Relaxed structures: C2/m Ni3Sn4(100) on P42/mnm MoO2(100)

5 cells of Ni3Sn4(100) on 8 of MoO2(100), with [001] along [001]; the film is strained by +4.0% and −2.8% in the plane and −0.4% along its normal. The learned potential PET-MAD placed the film on the substrate, for up to three pairs of terminations. DFT then relaxed up to 6 Å on each side of the interface, with the rest of the substrate held and the rest of the film rigid, and the same atoms of each slab alone.

The interface (40 Mo, 30 Ni, 80 O and 40 Sn atoms), relaxed in r2SCAN+rVV10:
190
Lattice="5.4114 0 0 0 19.6479 0 0 0 38.4" pbc="T T F"
O 1.347 0.172 7.342
O 4.053 0.172 7.342
O 1.347 5.083 7.342
O 4.053 5.083 7.342
O 1.347 9.995 7.342
O 4.053 9.995 7.342
O 1.347 14.907 7.342
O 4.053 14.907 7.342
Mo 2.702 0.019 8.683
Mo 5.407 0.019 8.683
Mo 2.702 4.931 8.683
Mo 5.407 4.931 8.683
Mo 2.702 9.843 8.683
Mo 5.407 9.843 8.683
Mo 2.702 14.755 8.683
Mo 5.407 14.755 8.683
O 1.351 3.776 9.555
O 4.057 3.776 9.555
O 1.351 8.688 9.555
O 4.057 8.688 9.555
O 1.351 13.6 9.555
O 4.057 13.6 9.555
O 1.351 18.512 9.555
O 4.057 18.512 9.555
O 0.001 1.397 9.926
O 2.706 1.397 9.926
O 0.001 6.309 9.926
O 2.706 6.309 9.926
O 0.001 11.221 9.926
O 2.706 11.221 9.926
O 0.001 16.133 9.926
O 2.706 16.133 9.926
Mo 1.352 2.443 11.099
Mo 4.058 2.443 11.099
Mo 1.352 7.355 11.099
Mo 4.058 7.355 11.099
Mo 1.352 12.267 11.099
Mo 4.058 12.267 11.099
Mo 1.352 17.179 11.099
Mo 4.058 17.179 11.099
O 2.705 3.531 12.102
O 5.411 3.531 12.102
O 2.705 8.443 12.102
O 5.411 8.443 12.102
O 2.705 13.355 12.102
O 5.411 13.355 12.102
O 2.705 18.267 12.102
O 5.411 18.267 12.102
O 1.353 1.068 12.424
O 4.059 1.068 12.424
O 1.353 5.98 12.424
O 4.059 5.98 12.424
O 1.353 10.892 12.424
O 4.059 10.892 12.424
O 1.353 15.804 12.424
O 4.059 15.804 12.424
Mo 0 0 13.515
Mo 2.706 0 13.515
Mo 0 4.912 13.515
Mo 2.706 4.912 13.515
Mo 0 9.824 13.515
Mo 2.706 9.824 13.515
Mo 0 14.736 13.515
Mo 2.706 14.736 13.515
O 1.335 8.734 14.52
O 4.081 8.732 14.548
O 4.089 13.631 14.549
O 1.348 13.659 14.537
O 1.335 18.542 14.526
O 4.075 18.554 14.521
O 1.337 3.839 14.556
O 4.069 3.826 14.575
O 5.378 1.34 14.89
O 2.71 6.341 14.949
O 5.374 6.25 14.873
O 0.028 11.163 14.882
O 5.41 16.064 14.884
O 2.694 1.415 14.974
O 2.743 11.241 14.971
O 2.714 16.148 14.967
Mo 1.188 7.398 15.92
Mo 1.248 12.324 15.946
Mo 4.206 17.229 15.946
Mo 4.16 2.439 16.001
Mo 1.207 2.461 15.959
Mo 4.182 7.37 15.972
Mo 4.214 12.282 15.964
Mo 1.234 17.162 15.99
O 2.665 8.451 16.841
O 2.761 13.341 16.907
O 2.69 18.269 16.865
O 2.659 3.512 16.963
O 0.004 8.546 17.02
O 0.005 13.464 17.016
O 0.038 18.397 16.956
O 5.387 3.621 17.067
O 1.351 6.014 17.284
O 1.436 10.988 17.344
O 1.334 1.142 17.375
O 4.104 15.939 17.423
O 4.086 1.076 17.492
O 4.069 6.031 17.527
O 1.348 15.802 17.452
O 4.195 10.926 17.564
Mo 2.706 9.714 18.192
Mo 2.576 4.856 18.303
Mo 2.877 14.672 18.321
Mo 2.599 19.551 18.291
Mo 0.173 4.927 18.434
Mo 5.292 14.713 18.47
Mo 0.142 19.643 18.538
Mo 0.29 9.932 18.565
O 1.438 8.435 19.188
O 1.375 18.209 19.193
O 1.389 13.586 19.261
O 4.043 18.589 19.274
O 1.303 3.67 19.423
O 4.06 13.446 19.413
O 4.045 9.187 19.515
O 4.034 4.385 19.614
Ni 0.828 2.005 20.185
Ni 1.689 7.002 20.302
Ni 1.513 11.227 20.273
Ni 1.612 15.023 20.467
Ni 1.549 19.378 20.629
Sn 2.895 17.131 20.885
Sn 3.345 1.483 21.049
Sn 3.077 13.081 21.235
Sn 2.871 5.115 21.32
Sn 2.82 9.168 21.279
Sn 5.361 7.112 22.116
Sn 5.384 11.107 22.161
Sn 5.298 15.219 22.15
Sn 5.303 19.006 22.346
Sn 0.081 3.193 22.358
Ni 2.713 18.958 22.829
Ni 2.679 3.234 22.93
Ni 2.688 7.216 22.93
Ni 2.679 11.143 22.877
Ni 2.683 15.076 22.888
Ni 4.3 5.183 23.539
Ni 4.303 9.175 23.495
Ni 4.315 13.127 23.547
Ni 4.233 17.019 23.627
Ni 4.201 1.3 23.696
Sn 1.447 9.163 24.136
Sn 1.455 13.133 24.092
Sn 1.489 17.009 24.115
Sn 1.518 1.235 24.16
Sn 1.496 5.279 24.189
Sn 3.907 7.204 25.245
Sn 3.867 3.277 25.342
Sn 3.888 11.131 25.251
Sn 3.884 15.047 25.292
Sn 3.862 18.963 25.336
Ni 5.351 1.301 26.138
Ni 5.351 5.231 26.138
Ni 5.351 9.16 26.138
Ni 5.351 13.09 26.138
Ni 5.351 17.02 26.138
Sn 1.379 3.268 27.002
Sn 1.379 7.197 27.002
Sn 1.379 11.127 27.002
Sn 1.379 15.057 27.002
Sn 1.379 18.986 27.002
Sn 3.858 1.302 28.18
Sn 3.858 5.232 28.18
Sn 3.858 9.162 28.18
Sn 3.858 13.091 28.18
Sn 3.858 17.021 28.18
Ni 1.056 1.304 28.654
Ni 1.056 5.234 28.654
Ni 1.056 9.163 28.654
Ni 1.056 13.093 28.654
Ni 1.056 17.023 28.654
Ni 2.671 3.267 29.315
Ni 2.671 7.197 29.315
Ni 2.671 11.126 29.315
Ni 2.671 15.056 29.315
Ni 2.671 18.985 29.315
Sn 5.311 3.268 30.162
Sn 5.311 7.197 30.162
Sn 5.311 11.127 30.162
Sn 5.311 15.057 30.162
Sn 5.311 18.986 30.162
Sn 2.208 1.305 31.053
Sn 2.208 5.235 31.053
Sn 2.208 9.164 31.053
Sn 2.208 13.094 31.053
Sn 2.208 17.023 31.053

The strained slab of C2/m Ni3Sn4(100) alone (30 Ni and 40 Sn atoms), relaxed in r2SCAN+rVV10:
70
Lattice="5.4114 0 0 0 19.6479 0 0 0 24" pbc="T T F"
Ni 1.771 7.144 6.785
Ni 1.781 11.171 6.755
Ni 1.747 14.836 6.756
Ni 1.945 19.076 6.766
Sn 3.522 1.35 7.244
Sn 2.985 5.088 7.321
Sn 3.284 13.02 7.339
Sn 2.956 16.909 7.323
Sn 3.075 9.157 7.363
Ni 0.997 1.331 7.936
Sn 0.013 3.544 8.173
Sn 5.296 7.157 8.33
Sn 5.348 18.745 8.25
Sn 5.382 11.065 8.38
Sn 5.351 15.014 8.374
Ni 2.622 3.175 9.049
Ni 2.671 18.974 9.117
Ni 2.67 7.156 9.153
Ni 2.649 11.081 9.184
Ni 2.652 15.018 9.162
Ni 4.234 16.972 9.715
Ni 4.296 1.267 9.767
Ni 4.201 5.179 9.754
Ni 4.247 9.13 9.75
Ni 4.251 13.042 9.77
Sn 1.457 5.207 10.306
Sn 1.436 9.092 10.298
Sn 1.444 13.054 10.294
Sn 1.456 16.997 10.31
Sn 1.495 1.253 10.367
Sn 3.892 3.216 11.428
Sn 3.888 18.948 11.447
Sn 3.869 7.156 11.482
Sn 3.864 11.082 11.491
Sn 3.869 15.014 11.481
Ni 5.337 1.259 12.311
Ni 5.337 5.188 12.311
Ni 5.337 9.118 12.311
Ni 5.337 13.047 12.311
Ni 5.337 16.977 12.311
Sn 1.365 3.225 13.174
Sn 1.365 7.155 13.174
Sn 1.365 11.085 13.174
Sn 1.365 15.014 13.174
Sn 1.365 18.944 13.174
Sn 3.844 1.26 14.353
Sn 3.844 5.189 14.353
Sn 3.844 9.119 14.353
Sn 3.844 13.049 14.353
Sn 3.844 16.978 14.353
Ni 1.042 1.262 14.826
Ni 1.042 5.191 14.826
Ni 1.042 9.121 14.826
Ni 1.042 13.05 14.826
Ni 1.042 16.98 14.826
Ni 2.656 3.224 15.488
Ni 2.656 7.154 15.488
Ni 2.656 11.084 15.488
Ni 2.656 15.013 15.488
Ni 2.656 18.943 15.488
Sn 5.297 3.225 16.334
Sn 5.297 7.155 16.334
Sn 5.297 11.084 16.334
Sn 5.297 15.014 16.334
Sn 5.297 18.944 16.334
Sn 2.194 1.263 17.226
Sn 2.194 5.192 17.226
Sn 2.194 9.122 17.226
Sn 2.194 13.051 17.226
Sn 2.194 16.981 17.226

The interface (40 Mo, 30 Ni, 80 O and 40 Sn atoms), relaxed in r2SCAN+rVV10:
190
Lattice="5.4114 0 0 0 19.6479 0 0 0 38.4" pbc="T T F"
O 1.347 0.172 7.08
O 4.053 0.172 7.08
O 1.347 5.083 7.08
O 4.053 5.083 7.08
O 1.347 9.995 7.08
O 4.053 9.995 7.08
O 1.347 14.907 7.08
O 4.053 14.907 7.08
Mo 2.702 0.019 8.421
Mo 5.407 0.019 8.421
Mo 2.702 4.931 8.421
Mo 5.407 4.931 8.421
Mo 2.702 9.843 8.421
Mo 5.407 9.843 8.421
Mo 2.702 14.755 8.421
Mo 5.407 14.755 8.421
O 1.351 3.776 9.293
O 4.057 3.776 9.293
O 1.351 8.688 9.293
O 4.057 8.688 9.293
O 1.351 13.6 9.293
O 4.057 13.6 9.293
O 1.351 18.512 9.293
O 4.057 18.512 9.293
O 0.001 1.397 9.664
O 2.706 1.397 9.664
O 0.001 6.309 9.664
O 2.706 6.309 9.664
O 0.001 11.221 9.664
O 2.706 11.221 9.664
O 0.001 16.133 9.664
O 2.706 16.133 9.664
Mo 1.352 2.443 10.837
Mo 4.058 2.443 10.837
Mo 1.352 7.355 10.837
Mo 4.058 7.355 10.837
Mo 1.352 12.267 10.837
Mo 4.058 12.267 10.837
Mo 1.352 17.179 10.837
Mo 4.058 17.179 10.837
O 2.705 3.531 11.841
O 5.411 3.531 11.841
O 2.705 8.443 11.841
O 5.411 8.443 11.841
O 2.705 13.355 11.841
O 5.411 13.355 11.841
O 2.705 18.267 11.841
O 5.411 18.267 11.841
O 1.353 1.068 12.162
O 4.059 1.068 12.162
O 1.353 5.98 12.162
O 4.059 5.98 12.162
O 1.353 10.892 12.162
O 4.059 10.892 12.162
O 1.353 15.804 12.162
O 4.059 15.804 12.162
Mo 0 0 13.253
Mo 2.706 0 13.253
Mo 0 4.912 13.253
Mo 2.706 4.912 13.253
Mo 0 9.824 13.253
Mo 2.706 9.824 13.253
Mo 0 14.736 13.253
Mo 2.706 14.736 13.253
O 1.334 3.837 14.29
O 4.093 3.817 14.309
O 1.376 8.739 14.339
O 4.033 8.752 14.327
O 1.342 13.661 14.28
O 4.071 13.668 14.3
O 1.346 18.569 14.266
O 4.082 18.566 14.312
O 0.018 1.338 14.642
O 2.691 6.228 14.629
O 5.401 11.178 14.619
O 5.396 16.079 14.629
O 2.727 1.425 14.72
O 5.403 6.324 14.704
O 2.709 11.269 14.721
O 2.724 16.162 14.704
Mo 1.23 12.33 15.643
Mo 1.233 17.231 15.643
Mo 4.197 2.445 15.738
Mo 1.23 2.499 15.699
Mo 1.469 7.305 15.735
Mo 3.912 7.35 15.686
Mo 4.194 12.337 15.679
Mo 4.187 17.204 15.721
O 2.741 3.523 16.689
O 2.68 13.358 16.706
O 2.68 18.278 16.681
O 0.01 3.637 16.794
O 5.409 8.353 16.785
O 0.032 13.481 16.777
O 0.036 18.37 16.775
O 2.688 8.46 16.864
O 1.396 1.19 17.137
O 4.006 6.023 17.136
O 1.401 15.935 17.078
O 1.319 11.025 17.201
O 4.11 11.01 17.228
O 4.118 1.076 17.289
O 1.359 5.976 17.285
O 4.119 15.873 17.293
Mo 0.04 9.776 17.982
Mo 2.684 9.873 18.028
Mo 2.614 14.686 18.038
Mo 2.79 4.773 18.116
Mo 0.232 14.749 18.119
Mo 2.61 19.551 18.07
Mo 0.23 19.611 18.156
Mo 5.218 4.915 18.252
O 4.039 3.505 19.075
O 4.105 18.738 19.124
O 4.114 13.987 19.174
O 1.338 4.095 19.286
O 4.096 9.553 19.357
O 1.428 18.637 19.392
O 1.344 9.73 19.466
O 1.443 13.992 19.478
Ni 1.169 5.473 20.609
Sn 3.883 6.112 20.684
Sn 3.965 2.302 20.791
Sn 4.01 17.86 21
Sn 4.044 13.837 21.224
Ni 1.366 17.959 21.231
Ni 1.381 2.27 21.426
Sn 4.102 9.915 21.389
Ni 1.402 13.903 21.427
Ni 1.417 9.889 21.478
Ni 2.95 0.256 22.217
Ni 2.899 4.213 22.268
Ni 3.02 7.87 22.338
Ni 2.973 15.92 22.286
Sn 0.379 7.709 22.448
Ni 2.965 11.907 22.434
Sn 0.254 0.269 22.499
Sn 0.163 4.152 22.584
Sn 0.337 15.959 22.55
Sn 0.378 11.931 22.702
Sn 2.655 2.194 23.869
Sn 2.616 17.941 23.871
Sn 2.722 6.018 24.018
Sn 2.588 9.894 24.006
Sn 2.605 13.966 23.975
Ni 4.162 0.226 24.637
Ni 4.16 15.946 24.64
Ni 4.191 4.076 24.721
Ni 4.212 7.993 24.674
Ni 4.165 11.962 24.712
Sn 0.24 2.13 25.525
Sn 0.224 6.058 25.541
Sn 0.172 13.954 25.545
Sn 0.192 17.884 25.514
Sn 0.168 9.989 25.551
Sn 2.62 0.176 26.705
Sn 2.62 4.105 26.705
Sn 2.62 8.035 26.705
Sn 2.62 11.965 26.705
Sn 2.62 15.894 26.705
Ni 5.312 0.179 27.253
Ni 5.312 4.109 27.253
Ni 5.312 8.038 27.253
Ni 5.312 11.968 27.253
Ni 5.312 15.898 27.253
Ni 1.458 2.143 27.967
Ni 1.458 6.072 27.967
Ni 1.458 10.002 27.967
Ni 1.458 13.931 27.967
Ni 1.458 17.861 27.967
Sn 4.173 2.142 28.525
Sn 4.173 6.071 28.525
Sn 4.173 10.001 28.525
Sn 4.173 13.931 28.525
Sn 4.173 17.86 28.525
Sn 1.048 0.179 29.765
Sn 1.048 4.109 29.765
Sn 1.048 8.039 29.765
Sn 1.048 11.968 29.765
Sn 1.048 15.898 29.765
Ni 2.579 2.145 30.365
Ni 2.579 6.075 30.365
Ni 2.579 10.005 30.365
Ni 2.579 13.934 30.365
Ni 2.579 17.864 30.365
Sn 3.873 0.182 31.271
Sn 3.873 4.112 31.271
Sn 3.873 8.041 31.271
Sn 3.873 11.971 31.271
Sn 3.873 15.901 31.271

The strained slab of C2/m Ni3Sn4(100) alone (30 Ni and 40 Sn atoms), relaxed in r2SCAN+rVV10:
70
Lattice="5.4114 0 0 0 19.6479 0 0 0 24" pbc="T T F"
Sn 4.007 2.207 6.863
Sn 4.008 6.137 6.863
Sn 4.007 10.066 6.863
Sn 4.008 13.996 6.863
Sn 4.007 17.925 6.863
Ni 1.466 2.207 7.62
Ni 1.466 6.137 7.62
Ni 1.466 10.066 7.62
Ni 1.466 13.996 7.62
Ni 1.466 17.925 7.62
Ni 2.99 0.242 8.228
Ni 2.99 4.172 8.228
Ni 2.99 8.102 8.227
Ni 2.99 12.031 8.227
Ni 2.99 15.961 8.227
Sn 0.233 0.242 8.538
Sn 0.233 4.172 8.539
Sn 0.233 8.102 8.539
Sn 0.233 12.031 8.539
Sn 0.233 15.961 8.539
Sn 2.728 2.207 9.899
Sn 2.728 6.137 9.899
Sn 2.728 10.066 9.899
Sn 2.728 13.996 9.899
Sn 2.728 17.925 9.899
Ni 4.202 0.242 10.669
Ni 4.202 4.172 10.669
Ni 4.202 8.102 10.669
Ni 4.202 12.031 10.669
Ni 4.202 15.961 10.669
Sn 0.255 2.208 11.484
Sn 0.255 6.137 11.484
Sn 0.255 10.067 11.484
Sn 0.255 13.996 11.484
Sn 0.255 17.926 11.484
Sn 2.646 0.24 12.669
Sn 2.646 4.17 12.669
Sn 2.646 8.1 12.669
Sn 2.646 12.029 12.669
Sn 2.646 15.959 12.669
Ni 5.339 0.244 13.217
Ni 5.339 4.173 13.217
Ni 5.339 8.103 13.217
Ni 5.339 12.033 13.217
Ni 5.339 15.962 13.217
Ni 1.484 2.207 13.93
Ni 1.484 6.137 13.93
Ni 1.484 10.066 13.93
Ni 1.484 13.996 13.93
Ni 1.484 17.925 13.93
Sn 4.199 2.207 14.489
Sn 4.199 6.136 14.489
Sn 4.199 10.066 14.489
Sn 4.199 13.995 14.489
Sn 4.199 17.925 14.489
Sn 1.074 0.244 15.729
Sn 1.074 4.174 15.729
Sn 1.074 8.103 15.729
Sn 1.074 12.033 15.729
Sn 1.074 15.962 15.729
Ni 2.605 2.21 16.328
Ni 2.605 6.139 16.328
Ni 2.605 10.069 16.328
Ni 2.605 13.999 16.328
Ni 2.605 17.928 16.328
Sn 3.899 0.247 17.235
Sn 3.899 4.176 17.235
Sn 3.899 8.106 17.235
Sn 3.899 12.036 17.235
Sn 3.899 15.965 17.235

The interface (40 Mo, 30 Ni, 80 O and 40 Sn atoms), relaxed in r2SCAN+rVV10:
190
Lattice="5.4114 0 0 0 19.6479 0 0 0 38.4" pbc="T T F"
O 1.347 0.172 7.097
O 4.053 0.172 7.097
O 1.347 5.083 7.097
O 4.053 5.083 7.097
O 1.347 9.995 7.097
O 4.053 9.995 7.097
O 1.347 14.907 7.097
O 4.053 14.907 7.097
Mo 2.702 0.019 8.438
Mo 5.407 0.019 8.438
Mo 2.702 4.931 8.438
Mo 5.407 4.931 8.438
Mo 2.702 9.843 8.438
Mo 5.407 9.843 8.438
Mo 2.702 14.755 8.438
Mo 5.407 14.755 8.438
O 1.351 3.776 9.31
O 4.057 3.776 9.31
O 1.351 8.688 9.31
O 4.057 8.688 9.31
O 1.351 13.6 9.31
O 4.057 13.6 9.31
O 1.351 18.512 9.31
O 4.057 18.512 9.31
O 0.001 1.397 9.681
O 2.706 1.397 9.681
O 0.001 6.309 9.681
O 2.706 6.309 9.681
O 0.001 11.221 9.681
O 2.706 11.221 9.681
O 0.001 16.133 9.681
O 2.706 16.133 9.681
Mo 1.352 2.443 10.854
Mo 4.058 2.443 10.854
Mo 1.352 7.355 10.854
Mo 4.058 7.355 10.854
Mo 1.352 12.267 10.854
Mo 4.058 12.267 10.854
Mo 1.352 17.179 10.854
Mo 4.058 17.179 10.854
O 2.705 3.531 11.857
O 5.411 3.531 11.857
O 2.705 8.443 11.857
O 5.411 8.443 11.857
O 2.705 13.355 11.857
O 5.411 13.355 11.857
O 2.705 18.267 11.857
O 5.411 18.267 11.857
O 1.353 1.068 12.179
O 4.059 1.068 12.179
O 1.353 5.98 12.179
O 4.059 5.98 12.179
O 1.353 10.892 12.179
O 4.059 10.892 12.179
O 1.353 15.804 12.179
O 4.059 15.804 12.179
Mo 0 0 13.27
Mo 2.706 0 13.27
Mo 0 4.912 13.27
Mo 2.706 4.912 13.27
Mo 0 9.824 13.27
Mo 2.706 9.824 13.27
Mo 0 14.736 13.27
Mo 2.706 14.736 13.27
O 1.38 3.819 14.347
O 4.033 3.831 14.327
O 1.344 8.751 14.292
O 4.074 8.762 14.319
O 4.094 13.647 14.321
O 1.337 13.665 14.291
O 1.363 18.557 14.326
O 4.044 18.565 14.307
O 2.695 1.31 14.639
O 2.673 16.068 14.644
O 5.41 1.399 14.72
O 5.404 6.272 14.654
O 0.03 11.163 14.652
O 2.734 11.247 14.733
O 5.403 16.148 14.727
O 2.71 6.364 14.758
Mo 1.479 2.379 15.741
Mo 3.915 2.43 15.686
Mo 1.23 7.444 15.679
Mo 4.203 7.454 15.713
Mo 1.237 12.339 15.689
Mo 4.217 12.28 15.739
Mo 1.452 17.175 15.742
Mo 3.915 17.21 15.688
O 5.41 3.438 16.748
O 2.687 8.472 16.738
O 2.76 13.355 16.699
O 5.38 18.199 16.72
O 2.699 3.558 16.849
O 0.043 8.617 16.8
O 0.025 13.478 16.799
O 2.69 18.339 16.805
O 4.043 1.085 17.128
O 1.43 11.059 17.136
O 3.982 15.868 17.126
O 1.321 6.142 17.236
O 1.375 1.059 17.31
O 4.102 6.156 17.297
O 4.128 10.937 17.278
O 1.364 15.839 17.306
Mo 0.017 4.855 17.921
Mo 2.686 4.956 18.021
Mo 2.64 9.79 18.093
Mo 2.803 14.604 18.08
Mo 5.263 19.555 18.131
Mo 0.257 9.89 18.194
Mo 5.217 14.822 18.237
Mo 2.849 19.541 18.211
O 4.154 8.963 19.15
O 4.088 13.427 19.116
O 4.073 18.295 19.162
O 4.114 4.567 19.34
O 1.297 4.671 19.353
O 1.434 14.245 19.419
O 1.355 18.91 19.382
O 1.484 9.274 19.633
Sn 4.658 16.68 20.429
Sn 4.8 1.089 20.723
Sn 4.753 12.35 20.759
Sn 4.715 8.28 21.041
Sn 4.9 4.52 21.28
Ni 0.808 10.364 21.324
Ni 0.867 14.363 21.288
Ni 0.873 18.483 21.293
Ni 0.897 2.6 21.923
Ni 0.818 6.52 21.888
Sn 2.288 16.41 22.127
Sn 2.293 12.4 22.248
Sn 2.425 0.636 22.312
Sn 2.289 8.497 22.433
Sn 2.38 4.576 22.517
Sn 4.756 14.418 23.332
Sn 4.784 18.29 23.341
Sn 4.789 10.469 23.51
Sn 4.726 2.503 23.763
Sn 4.729 6.55 23.824
Ni 2.076 14.434 23.893
Ni 2.094 18.27 23.935
Ni 2.045 10.513 24.018
Ni 2.066 2.54 24.173
Ni 2.03 6.548 24.19
Ni 3.608 12.464 24.767
Ni 3.623 16.346 24.775
Ni 3.583 0.535 24.877
Ni 3.598 4.538 24.933
Ni 3.576 8.558 24.873
Sn 0.873 12.511 25.292
Sn 0.876 16.342 25.275
Sn 0.905 0.496 25.356
Sn 0.934 4.527 25.437
Sn 0.918 8.584 25.415
Sn 3.285 2.588 26.573
Sn 3.285 6.518 26.573
Sn 3.285 10.448 26.573
Sn 3.285 14.377 26.573
Sn 3.285 18.307 26.573
Ni 4.746 0.624 27.365
Ni 4.746 4.553 27.365
Ni 4.746 8.483 27.365
Ni 4.746 12.412 27.365
Ni 4.746 16.342 27.365
Sn 0.793 2.589 28.173
Sn 0.793 6.519 28.173
Sn 0.793 10.448 28.173
Sn 0.793 14.378 28.173
Sn 0.793 18.307 28.173
Sn 3.338 0.626 29.521
Sn 3.338 4.556 29.521
Sn 3.338 8.485 29.521
Sn 3.338 12.415 29.521
Sn 3.338 16.344 29.521
Ni 0.557 0.625 29.831
Ni 0.557 4.554 29.831
Ni 0.557 8.484 29.831
Ni 0.557 12.413 29.831
Ni 0.557 16.343 29.831
Ni 2.083 2.59 30.44
Ni 2.083 6.52 30.44
Ni 2.083 10.45 30.44
Ni 2.083 14.379 30.44
Ni 2.083 18.309 30.44
Sn 4.948 2.588 31.295
Sn 4.948 6.518 31.295
Sn 4.948 10.447 31.295
Sn 4.948 14.377 31.295
Sn 4.948 18.306 31.295

The strained slab of C2/m Ni3Sn4(100) alone (30 Ni and 40 Sn atoms), relaxed in r2SCAN+rVV10:
70
Lattice="5.4114 0 0 0 19.6479 0 0 0 24" pbc="T T F"
Sn 4.875 0.638 6.76
Sn 4.875 4.567 6.76
Sn 4.874 8.497 6.76
Sn 4.874 12.426 6.76
Sn 4.875 16.356 6.76
Ni 0.76 2.602 7.671
Ni 0.76 6.532 7.671
Ni 0.76 10.462 7.671
Ni 0.76 14.391 7.671
Ni 0.76 18.321 7.671
Sn 2.339 0.637 8.256
Sn 2.339 4.567 8.256
Sn 2.339 8.497 8.256
Sn 2.339 12.426 8.256
Sn 2.339 16.356 8.256
Sn 4.596 2.602 9.532
Sn 4.596 6.532 9.532
Sn 4.596 10.461 9.532
Sn 4.596 14.391 9.532
Sn 4.596 18.321 9.532
Ni 1.937 2.602 9.996
Ni 1.937 6.532 9.996
Ni 1.937 10.461 9.996
Ni 1.937 14.391 9.996
Ni 1.937 18.321 9.996
Ni 3.443 0.637 10.825
Ni 3.443 4.567 10.825
Ni 3.443 8.497 10.825
Ni 3.443 12.426 10.825
Ni 3.443 16.356 10.825
Sn 0.77 0.638 11.303
Sn 0.77 4.567 11.303
Sn 0.77 8.497 11.303
Sn 0.769 12.426 11.303
Sn 0.77 16.356 11.303
Sn 3.148 2.602 12.514
Sn 3.148 6.532 12.514
Sn 3.148 10.461 12.514
Sn 3.148 14.391 12.514
Sn 3.148 18.32 12.514
Ni 4.609 0.638 13.306
Ni 4.609 4.567 13.306
Ni 4.609 8.497 13.306
Ni 4.609 12.426 13.306
Ni 4.609 16.356 13.306
Sn 0.657 2.603 14.114
Sn 0.657 6.532 14.114
Sn 0.657 10.462 14.114
Sn 0.657 14.392 14.114
Sn 0.657 18.321 14.114
Sn 3.202 0.64 15.462
Sn 3.202 4.569 15.462
Sn 3.202 8.499 15.462
Sn 3.202 12.429 15.462
Sn 3.202 16.358 15.462
Ni 0.421 0.638 15.773
Ni 0.421 4.568 15.773
Ni 0.421 8.498 15.773
Ni 0.421 12.427 15.773
Ni 0.421 16.357 15.773
Ni 1.946 2.604 16.382
Ni 1.946 6.534 16.382
Ni 1.946 10.463 16.382
Ni 1.946 14.393 16.382
Ni 1.946 18.323 16.382
Sn 4.811 2.602 17.236
Sn 4.811 6.531 17.236
Sn 4.811 10.461 17.236
Sn 4.811 14.39 17.236
Sn 4.811 18.32 17.236
